Relaxed structures from a DFT study of Ga on As's site in GaAs (F-43m)

They can include metastable forms, forms that only their symmetry keeps from distorting, and reference structures, such as a clean host or a free molecule. Many lattices were held, and may come from another functional. Learned potentials proposed many of the starting structures, and made any amorphous part.

A supercell with the defect (107 As and 109 Ga atoms, charge -2), relaxed in r2SCAN:
216
Lattice="0 0 -17.0037 17.0042 0 0 0 -17.0043 0" pbc="T T T"
Ga 2.837 -14.196 -17.001
Ga 8.502 -14.171 -17.002
Ga 5.667 -11.336 -17.002
Ga 14.171 -8.502 -17.002
Ga 11.336 -5.667 -17.002
Ga 14.196 -2.837 -17.001
As 1.395 -15.575 -15.577
As 7.084 -15.588 -15.589
As 12.755 -15.586 -15.586
As 4.249 -12.754 -15.589
As 9.92 -12.752 -15.585
As 15.586 -12.756 -15.586
As 1.417 -9.918 -15.588
As 7.085 -9.917 -15.586
As 12.752 -9.92 -15.585
As 4.25 -7.08 -15.587
As 9.917 -7.085 -15.586
As 15.588 -7.084 -15.589
As 1.434 -4.256 -15.582
As 7.081 -4.25 -15.587
As 12.754 -4.249 -15.589
As 4.256 -1.434 -15.582
As 9.918 -1.417 -15.588
As 15.575 -1.395 -15.576
Ga 2.836 -17 -14.196
Ga 8.501 -17.002 -14.171
Ga 0.016 -14.163 -14.162
Ga 5.666 -14.172 -14.172
Ga 11.339 -14.174 -14.173
Ga 2.836 -11.336 -14.171
Ga 8.501 -11.337 -14.171
Ga 14.174 -11.339 -14.173
Ga 5.663 -8.498 -14.175
Ga 11.337 -8.501 -14.171
Ga 17.002 -8.501 -14.171
Ga 2.815 -5.671 -14.167
Ga 8.498 -5.663 -14.175
Ga 14.172 -5.666 -14.172
Ga 5.671 -2.815 -14.167
Ga 11.336 -2.836 -14.171
Ga 17 -2.836 -14.196
Ga 14.163 -0.016 -14.162
As 4.249 -15.588 -12.754
As 9.92 -15.586 -12.752
As 15.586 -15.586 -12.755
As 7.085 -12.753 -12.753
As 12.754 -12.754 -12.753
As 4.252 -9.917 -12.753
As 9.919 -9.919 -12.753
As 15.586 -9.92 -12.752
As 7.083 -7.083 -12.755
As 12.753 -7.085 -12.753
As 4.25 -4.25 -12.757
As 9.917 -4.252 -12.753
As 15.588 -4.249 -12.754
As 1.416 -1.416 -12.765
As 1.418 -12.741 -12.741
As 1.415 -7.095 -12.743
As 7.095 -1.415 -12.743
As 12.741 -1.418 -12.741
Ga 5.667 -17.002 -11.337
Ga 2.836 -14.171 -11.336
Ga 8.501 -14.171 -11.337
Ga 14.174 -14.174 -11.338
Ga 0.001 -11.332 -11.331
Ga 5.667 -11.337 -11.337
Ga 11.338 -11.338 -11.337
Ga 2.831 -8.505 -11.333
Ga 8.5 -8.5 -11.338
Ga 14.171 -8.501 -11.337
Ga 5.663 -5.663 -11.34
Ga 11.337 -5.667 -11.337
Ga 17.002 -5.667 -11.337
Ga 2.83 -2.83 -11.345
Ga 8.505 -2.831 -11.333
Ga 14.171 -2.836 -11.336
Ga 0.003 -0.003 -11.344
Ga 11.332 -0.001 -11.331
As 1.417 -15.588 -9.919
As 7.086 -15.586 -9.918
As 12.753 -15.586 -9.919
As 4.252 -12.752 -9.918
As 9.919 -12.753 -9.919
As 15.586 -12.753 -9.919
As 1.417 -9.919 -9.919
As 7.085 -9.919 -9.919
As 12.753 -9.919 -9.919
As 4.252 -7.085 -9.921
As 9.919 -7.085 -9.919
As 15.586 -7.086 -9.918
As 7.085 -4.252 -9.921
As 12.752 -4.252 -9.918
As 1.417 -4.249 -9.92
As 4.249 -1.417 -9.92
As 9.919 -1.417 -9.919
As 15.588 -1.417 -9.919
Ga -0.001 -14.173 -8.499
Ga 5.665 -14.174 -8.499
Ga 11.338 -14.171 -8.5
Ga 2.832 -11.332 -8.506
Ga 8.501 -11.338 -8.501
Ga 14.171 -11.338 -8.5
Ga 0.001 -8.507 -8.506
Ga 5.667 -8.501 -8.501
Ga 11.337 -8.501 -8.501
Ga 2.836 -5.667 -8.502
Ga 8.501 -5.667 -8.501
Ga 14.174 -5.665 -8.499
Ga 0.003 -2.832 -8.493
Ga 5.667 -2.836 -8.502
Ga 11.332 -2.832 -8.506
Ga 2.832 -0.003 -8.493
Ga 8.507 -0.001 -8.506
Ga 14.173 0.001 -8.499
As 4.252 -15.586 -7.083
As 9.919 -15.586 -7.085
As 15.591 -15.591 -7.082
As 7.085 -12.754 -7.084
As 12.754 -12.755 -7.084
As 1.417 -12.743 -7.095
As 4.252 -9.92 -7.086
As 9.919 -9.919 -7.085
As 15.586 -9.919 -7.085
As 1.418 -7.097 -7.097
As 7.085 -7.085 -7.085
As 12.754 -7.085 -7.084
As 9.92 -4.252 -7.086
As 15.586 -4.252 -7.083
As 4.249 -4.249 -7.085
As 1.417 -1.417 -7.075
As 7.097 -1.418 -7.097
As 12.743 -1.417 -7.095
Ga 2.817 -14.166 -5.672
Ga 8.5 -14.174 -5.664
Ga 14.174 -14.174 -5.664
Ga -0.001 -11.339 -5.665
Ga 5.665 -11.339 -5.664
Ga 11.338 -11.338 -5.667
Ga 2.836 -8.502 -5.667
Ga 8.501 -8.501 -5.668
Ga 14.174 -8.5 -5.664
Ga 0.016 -5.676 -5.675
Ga 5.666 -5.666 -5.666
Ga 11.339 -5.665 -5.664
Ga 8.502 -2.836 -5.667
Ga 14.166 -2.818 -5.672
Ga 5.676 -0.016 -5.675
Ga 11.339 0.001 -5.665
Ga 2.837 -2.837 -5.642
Ga 0 0 -5.638
As 1.441 -15.581 -4.257
As 7.083 -15.586 -4.252
As 4.252 -12.755 -4.252
As 9.919 -12.753 -4.252
As 7.086 -9.92 -4.253
As 12.753 -9.919 -4.252
As 9.92 -7.086 -4.253
As 15.586 -7.083 -4.252
As 1.395 -4.261 -4.263
As 12.755 -4.252 -4.252
As 4.261 -1.395 -4.263
As 15.581 -1.441 -4.257
As 12.756 -15.591 -4.247
As 15.591 -12.757 -4.247
As 1.417 -9.919 -4.25
As 4.249 -7.084 -4.25
As 7.084 -4.249 -4.25
As 9.919 -1.417 -4.25
Ga 0 -14.2 -2.834
Ga 5.676 -14.163 -2.818
Ga 11.339 -14.173 -2.835
Ga 2.832 -11.345 -2.831
Ga 8.507 -11.332 -2.833
Ga 14.173 -11.339 -2.835
Ga 0.003 -8.494 -2.831
Ga 5.667 -8.501 -2.836
Ga 11.332 -8.507 -2.833
Ga 8.501 -5.667 -2.836
Ga 14.163 -5.676 -2.818
Ga 2.836 -5.642 -2.838
Ga 0.058 -2.785 -2.776
Ga 5.642 -2.836 -2.838
Ga 11.345 -2.832 -2.831
Ga 2.786 -0.058 -2.776
Ga 8.494 -0.003 -2.831
Ga 14.2 0 -2.834
As 4.261 -15.575 -1.439
As 9.919 -15.588 -1.417
As 15.581 -15.581 -1.393
As 1.417 -12.764 -1.417
As 7.097 -12.741 -1.416
As 12.743 -12.743 -1.417
As 4.249 -9.918 -1.417
As 9.919 -9.919 -1.417
As 15.588 -9.919 -1.417
As 1.416 -7.073 -1.418
As 7.095 -7.095 -1.418
As 12.741 -7.097 -1.416
As 4.256 -4.256 -1.4
As 15.575 -4.261 -1.439
As 9.918 -4.249 -1.417
Ga 1.411 -1.411 -1.423
As 7.073 -1.416 -1.418
As 12.764 -1.417 -1.417
Ga 2.774 -2.774 -0.06
Ga 5.642 -17 0.002
Ga 14.166 -14.166 -0.017
Ga 0.003 -11.345 -0.002
Ga 11.332 -11.332 -0.002
Ga 2.831 -8.493 -0.004
Ga 8.505 -8.505 -0.003
Ga 5.671 -5.67 -0.019
Ga 17 -5.642 0.002
Ga 8.493 -2.83 -0.003
Ga 0.058 -0.058 -0.049
Ga 11.345 -0.003 -0.002
